Relaxed structures from a DFT study of these cases:
- a 2-atom Al cluster on a free monolayer of MoS2, with one top S in 16 missing
- a single Al adatom on a free monolayer of MoS2, with one top S in 16 missing
- a 3-atom Al cluster on a free monolayer of MoS2, with one top S in 16 missing
- a 4-atom Al cluster on a free monolayer of MoS2, with one top S in 16 missing
- a 5-atom Al cluster on a free monolayer of MoS2, with one top S in 16 missing
- a 6-atom Al cluster on a free monolayer of MoS2, with one top S in 16 missing

They can include metastable forms and reference structures, such as a clean host or a free molecule. Learned potentials proposed many of the starting structures, and made any amorphous part.

A slab (Al6Mo16S31, net moment 2 μB), relaxed in r2SCAN+rVV10 with the first atom held:
53
Lattice="12.6927 0 0 -6.3464 10.9922 0 0 0 21.7" pbc="T T F"
S 1.587 0.916 2.052
S 4.765 0.86 2.101
S 7.913 0.861 2.101
S 11.092 0.918 2.051
S 3.178 3.636 2.093
S 6.339 3.615 2.109
S 9.501 3.636 2.093
S -0.007 3.66 2.074
S -1.595 6.375 2.101
S 1.581 6.375 2.1
S 4.773 6.381 2.138
S 7.906 6.381 2.138
S -3.145 9.083 2.082
S -0.007 9.117 2.113
S 3.131 9.083 2.081
S 6.34 9.089 2.12
Mo -0.007 1.821 3.605
Mo 3.183 1.798 3.637
Mo 9.496 1.799 3.637
Mo -4.737 10.051 3.566
Mo 4.721 10.052 3.565
Mo 6.339 1.779 3.666
Mo -1.596 4.543 3.65
Mo 1.582 4.543 3.651
Mo 4.758 4.522 3.667
Mo 7.92 4.522 3.667
Mo -3.178 7.278 3.661
Mo -0.007 7.283 3.664
Mo 3.164 7.28 3.659
Mo 6.339 7.303 3.729
Mo -1.59 10.029 3.669
Mo 1.576 10.029 3.669
S 1.563 0.853 5.144
S 11.115 0.854 5.144
S 4.744 0.871 5.216
S 7.934 0.872 5.215
S -0.007 3.622 5.19
S 3.158 3.611 5.212
S 6.339 3.603 5.224
S 9.521 3.611 5.212
S -1.591 6.366 5.215
S 1.578 6.367 5.215
S -3.249 9.109 5.198
S -0.006 9.111 5.228
S 3.236 9.109 5.198
S 4.753 6.336 5.252
S 7.926 6.335 5.252
Al 6.339 9.397 5.601
Al 6.333 7.222 6.985
Al 1.262 0.146 7.431
Al 11.416 0.145 7.431
Al -4.098 8.737 7.493
Al 4.077 8.741 7.497

A slab (Al6Mo16S31), relaxed in r2SCAN+rVV10 with the first atom held:
53
Lattice="12.6927 0 0 -6.3464 10.9922 0 0 0 21.7" pbc="T T F"
S 1.587 0.916 2.052
S 4.767 0.912 2.018
S 7.947 0.911 2.018
S 0.011 3.631 2.039
S 9.538 3.65 2.022
S 3.178 3.65 2.022
S 6.358 3.658 2.013
S -1.575 6.394 2.031
S 1.598 6.394 2.031
S 4.731 6.391 1.995
S 7.984 6.391 1.995
S -3.168 9.139 2.043
S 0.012 9.145 2.015
S 3.191 9.139 2.044
S 11.128 0.915 2.053
S 6.357 9.173 2.091
Mo 6.358 7.259 3.522
Mo 0.011 1.808 3.603
Mo 3.202 1.831 3.587
Mo 6.357 1.829 3.572
Mo 9.512 1.831 3.588
Mo -1.574 4.561 3.587
Mo 1.596 4.561 3.586
Mo 4.767 4.572 3.567
Mo 7.949 4.572 3.567
Mo -3.167 7.295 3.589
Mo 0.011 7.315 3.582
Mo 3.19 7.295 3.589
Mo -4.733 10.09 3.606
Mo -1.559 10.078 3.571
Mo 1.581 10.078 3.572
Mo 4.756 10.089 3.608
S 4.789 0.913 5.134
S 7.925 0.914 5.135
S 0.012 3.656 5.143
S 3.198 3.667 5.138
S 6.357 3.663 5.12
S 9.517 3.667 5.139
S -1.569 6.39 5.138
S 1.592 6.39 5.138
S 4.795 6.409 5.135
S 7.921 6.409 5.135
S -3.126 9.156 5.14
S 0.011 9.15 5.133
S 3.147 9.156 5.141
S 1.633 0.929 5.188
S 11.082 0.93 5.189
Al 6.359 8.919 5.484
Al -4.409 10.254 6.823
Al 4.435 10.253 6.82
Al 6.358 9.18 8.08
Al 1.316 0.325 9.146
Al 11.397 0.323 9.147

A slab (Al6Mo16S31), relaxed in r2SCAN+rVV10 with the first atom held:
53
Lattice="12.6927 0 0 -6.3464 10.9922 0 0 0 21.7" pbc="T T F"
S 1.587 0.916 2.052
S 4.723 6.353 2.044
S 7.972 6.355 2.023
S -3.148 9.113 2.045
S 4.766 0.88 2.067
S 7.948 0.876 2.077
S 11.13 0.858 2.127
S 0.016 3.609 2.079
S 3.181 3.624 2.073
S 6.344 3.613 2.054
S 9.542 3.601 2.065
S -1.556 6.357 2.052
S 1.6 6.367 2.069
S 0.017 9.12 2.065
S 3.201 9.119 2.118
S 6.327 9.146 2.112
Mo 6.345 7.249 3.539
Mo 0.039 1.79 3.647
Mo 3.181 1.793 3.627
Mo 6.35 1.795 3.625
Mo 9.514 1.793 3.647
Mo -1.573 4.535 3.624
Mo 1.596 4.541 3.63
Mo 4.773 4.533 3.626
Mo 7.939 4.521 3.594
Mo -3.146 7.275 3.591
Mo 0.013 7.287 3.622
Mo 3.182 7.26 3.633
Mo -1.571 10.038 3.611
Mo 1.576 10.049 3.634
Mo -4.737 10.08 3.58
Mo 4.779 10.037 3.707
S 7.922 6.389 5.11
S -3.2 9.123 5.145
S 1.605 0.851 5.2
S 4.766 0.874 5.177
S 7.92 0.883 5.195
S 11.103 0.917 5.238
S 0.015 3.634 5.188
S 3.185 3.623 5.188
S 6.361 3.63 5.175
S 9.517 3.643 5.18
S -1.578 6.372 5.17
S 1.586 6.361 5.187
S 4.807 6.403 5.167
S -0.012 9.116 5.182
S 3.121 9.106 5.21
Al 6.56 8.98 5.554
Al 4.506 10.143 6.757
Al 7.497 6.524 7.54
Al -4.09 8.883 7.516
Al 4.876 6.582 7.728
Al 6.164 8.978 8.268

A slab (Al6Mo16S31), relaxed in PBEsol with the first atom held:
53
Lattice="12.6927 0 0 -6.3464 10.9922 0 0 0 21.7" pbc="T T F"
S 1.587 0.916 2.052
S 0.002 3.657 2.037
S -1.569 6.39 2.038
S 1.584 6.396 2.037
S 7.942 6.391 2.049
S -3.161 9.144 2.049
S 4.766 0.916 2.061
S 7.924 0.909 2.06
S 11.098 0.881 2.084
S 3.179 3.649 2.057
S 6.339 3.64 2.061
S 9.517 3.645 2.052
S 4.75 6.393 2.052
S 0.005 9.154 2.052
S 3.19 9.166 2.084
S 6.324 9.161 2.123
Mo 0 1.836 3.581
Mo 3.179 1.825 3.612
Mo 6.346 1.82 3.623
Mo 9.5 1.821 3.612
Mo -1.583 4.562 3.594
Mo 1.585 4.569 3.595
Mo 4.759 4.56 3.612
Mo 7.927 4.551 3.601
Mo -3.151 7.304 3.582
Mo 0.007 7.316 3.594
Mo 3.16 7.308 3.581
Mo 6.345 7.298 3.586
Mo -4.745 10.074 3.585
Mo -1.575 10.077 3.601
Mo 1.576 10.081 3.612
Mo 4.756 10.066 3.668
S 1.553 0.9 5.138
S 0.003 3.652 5.143
S -1.573 6.392 5.135
S 1.588 6.397 5.143
S 4.746 6.431 5.139
S 7.936 6.413 5.122
S -3.182 9.139 5.122
S 4.756 0.901 5.162
S 7.935 0.903 5.173
S 11.094 0.936 5.189
S 3.166 3.656 5.157
S 6.347 3.657 5.162
S 9.519 3.658 5.152
S -0.005 9.146 5.152
S 3.139 9.143 5.189
Al 6.457 9.085 5.606
Al 4.405 10.27 6.999
Al 0.606 0.349 7.347
Al 4.75 7.528 7.347
Al 7.369 7.096 7.363
Al -4.057 9.289 7.363

A slab (Al6Mo16S31), relaxed in rev-vdW-DF2 with the first atom held:
53
Lattice="12.6927 0 0 -6.3464 10.9922 0 0 0 21.7" pbc="T T F"
S 1.587 0.916 2.052
S 0.003 3.653 2.044
S -1.565 6.386 2.039
S 1.586 6.395 2.044
S 7.943 6.388 2.043
S -3.159 9.143 2.043
S 4.765 0.914 2.062
S 7.927 0.906 2.065
S 11.101 0.882 2.085
S 3.177 3.648 2.061
S 6.339 3.64 2.062
S 9.52 3.642 2.055
S 4.748 6.391 2.051
S 0.007 9.15 2.055
S 3.188 9.161 2.085
S 6.328 9.158 2.108
Mo 0.003 1.83 3.606
Mo 3.179 1.822 3.634
Mo 6.344 1.819 3.643
Mo 9.502 1.82 3.635
Mo -1.583 4.561 3.618
Mo 1.586 4.567 3.622
Mo 4.76 4.559 3.633
Mo 7.928 4.551 3.62
Mo -3.152 7.302 3.596
Mo 0.007 7.314 3.618
Mo 3.165 7.306 3.606
Mo 6.345 7.301 3.598
Mo -4.75 10.07 3.599
Mo -1.576 10.075 3.62
Mo 1.576 10.077 3.635
Mo 4.765 10.06 3.681
S 1.556 0.889 5.179
S 4.755 0.898 5.204
S 7.93 0.904 5.212
S 11.093 0.925 5.225
S 0.003 3.649 5.187
S 3.168 3.654 5.201
S 6.348 3.656 5.204
S 9.518 3.658 5.195
S -1.577 6.393 5.177
S 1.59 6.397 5.187
S 4.756 6.431 5.178
S 7.935 6.416 5.156
S -3.188 9.136 5.157
S -0.007 9.144 5.196
S 3.148 9.146 5.225
Al 6.45 9.086 5.649
Al 4.414 10.261 7.101
Al 7.385 7.07 7.439
Al -4.029 9.283 7.439
Al 0.669 0.417 7.471
Al 4.72 7.436 7.47

A slab (Al6Mo16S31), relaxed in PBEsol with the first atom held:
53
Lattice="12.6927 0 0 -6.3464 10.9922 0 0 0 21.7" pbc="T T F"
S 1.587 0.916 2.052
S 4.768 0.915 2.02
S 7.944 0.915 2.02
S 0.009 3.631 2.029
S 3.176 3.651 2.017
S 6.356 3.652 2.013
S 9.535 3.651 2.017
S -1.583 6.399 2.026
S 1.602 6.399 2.027
S 4.725 6.392 1.994
S 7.986 6.392 1.994
S -3.178 9.14 2.048
S 0.009 9.148 2.012
S 3.197 9.139 2.049
S 11.125 0.916 2.052
S 6.356 9.184 2.098
Mo 6.356 7.258 3.507
Mo 0.01 1.813 3.59
Mo 3.2 1.835 3.58
Mo 6.356 1.828 3.571
Mo 9.512 1.835 3.579
Mo -1.575 4.564 3.57
Mo 1.593 4.564 3.571
Mo 4.764 4.572 3.556
Mo 7.947 4.572 3.556
Mo -3.17 7.294 3.585
Mo 0.009 7.317 3.567
Mo 3.188 7.294 3.586
Mo -4.733 10.1 3.606
Mo -1.562 10.077 3.563
Mo 1.58 10.077 3.562
Mo 4.752 10.1 3.607
S 4.781 0.911 5.12
S 7.93 0.911 5.12
S 0.009 3.662 5.121
S 3.194 3.673 5.118
S 6.356 3.667 5.103
S 9.517 3.673 5.118
S -1.566 6.388 5.119
S 1.584 6.388 5.119
S 4.8 6.406 5.117
S 7.912 6.406 5.117
S 0.009 9.149 5.113
S -3.126 9.155 5.121
S 3.144 9.155 5.121
S 1.628 0.943 5.173
S 11.084 0.944 5.173
Al 6.357 8.916 5.471
Al -4.413 10.264 6.809
Al 4.435 10.263 6.806
Al 6.356 9.177 8.07
Al 1.315 0.308 9.156
Al 11.393 0.305 9.157

A slab (Al6Mo16S31), relaxed in rev-vdW-DF2 with the first atom held:
53
Lattice="12.6927 0 0 -6.3464 10.9922 0 0 0 21.7" pbc="T T F"
S 1.587 0.916 2.052
S 4.764 0.915 2.026
S 7.943 0.915 2.026
S 0.007 3.632 2.036
S 3.178 3.655 2.029
S 6.353 3.658 2.024
S 9.529 3.656 2.028
S -1.585 6.402 2.033
S 1.599 6.402 2.032
S 4.738 6.395 2.009
S 7.969 6.396 2.009
S 0.007 9.151 2.018
S 11.123 0.917 2.05
S -3.183 9.145 2.052
S 3.196 9.144 2.051
S 6.354 9.177 2.104
Mo 0.008 1.807 3.61
Mo 3.197 1.834 3.605
Mo 6.354 1.83 3.595
Mo 9.512 1.834 3.604
Mo -1.578 4.566 3.597
Mo 1.592 4.566 3.597
Mo 4.765 4.574 3.591
Mo 7.942 4.574 3.59
Mo -3.175 7.296 3.607
Mo 0.007 7.32 3.594
Mo 3.189 7.296 3.606
Mo 6.353 7.27 3.557
Mo -4.745 10.104 3.631
Mo -1.565 10.08 3.588
Mo 1.579 10.08 3.588
Mo 4.759 10.104 3.63
S 1.623 0.945 5.225
S 4.779 0.914 5.168
S 7.929 0.914 5.167
S 11.085 0.946 5.223
S 0.007 3.66 5.164
S 3.188 3.671 5.168
S 6.354 3.663 5.158
S 9.518 3.67 5.167
S -1.57 6.391 5.164
S 1.584 6.392 5.164
S 4.787 6.409 5.174
S 7.919 6.409 5.174
S -3.131 9.154 5.159
S 0.007 9.152 5.161
S 3.145 9.154 5.158
Al 6.354 8.94 5.536
Al -4.387 10.278 6.889
Al 4.403 10.278 6.886
Al 6.353 9.19 8.153
Al 1.328 0.36 9.241
Al 11.374 0.357 9.241
